Relaxed crystal structures

Li5Fe3O8 (P1), relaxed in r2SCAN+U:
{"group": "P1", "cell": {"a": 5.111, "b": 5.143, "c": 6.281, "alpha": 103.62, "beta": 103.51, "gamma": 112.4}, "sites": [["Li", "1a", 0, 0, 0], ["Li", "1a", 0.1045, 0.6209, 0.2334], ["Li", "1a", 0.4856, 0.4943, 0.0022], ["Li", "1a", 0.7537, 0.7458, 0.5014], ["Li", "1a", 0.8755, 0.3913, 0.7673], ["Fe", "1a", 0.2474, 0.257, 0.5052], ["Fe", "1a", 0.3664, 0.8663, 0.7499], ["Fe", "1a", 0.6244, 0.123, 0.254], ["O", "1a", 0.0107, 0.4998, 0.5008], ["O", "1a", 0.1455, 0.1149, 0.7338], ["O", "1a", 0.2548, 0.7571, 0.0003], ["O", "1a", 0.3925, 0.3466, 0.2677], ["O", "1a", 0.4982, 0.0079, 0.495], ["O", "1a", 0.581, 0.6079, 0.7311], ["O", "1a", 0.7302, 0.2306, 0.0093], ["O", "1a", 0.8825, 0.9265, 0.2729]]}
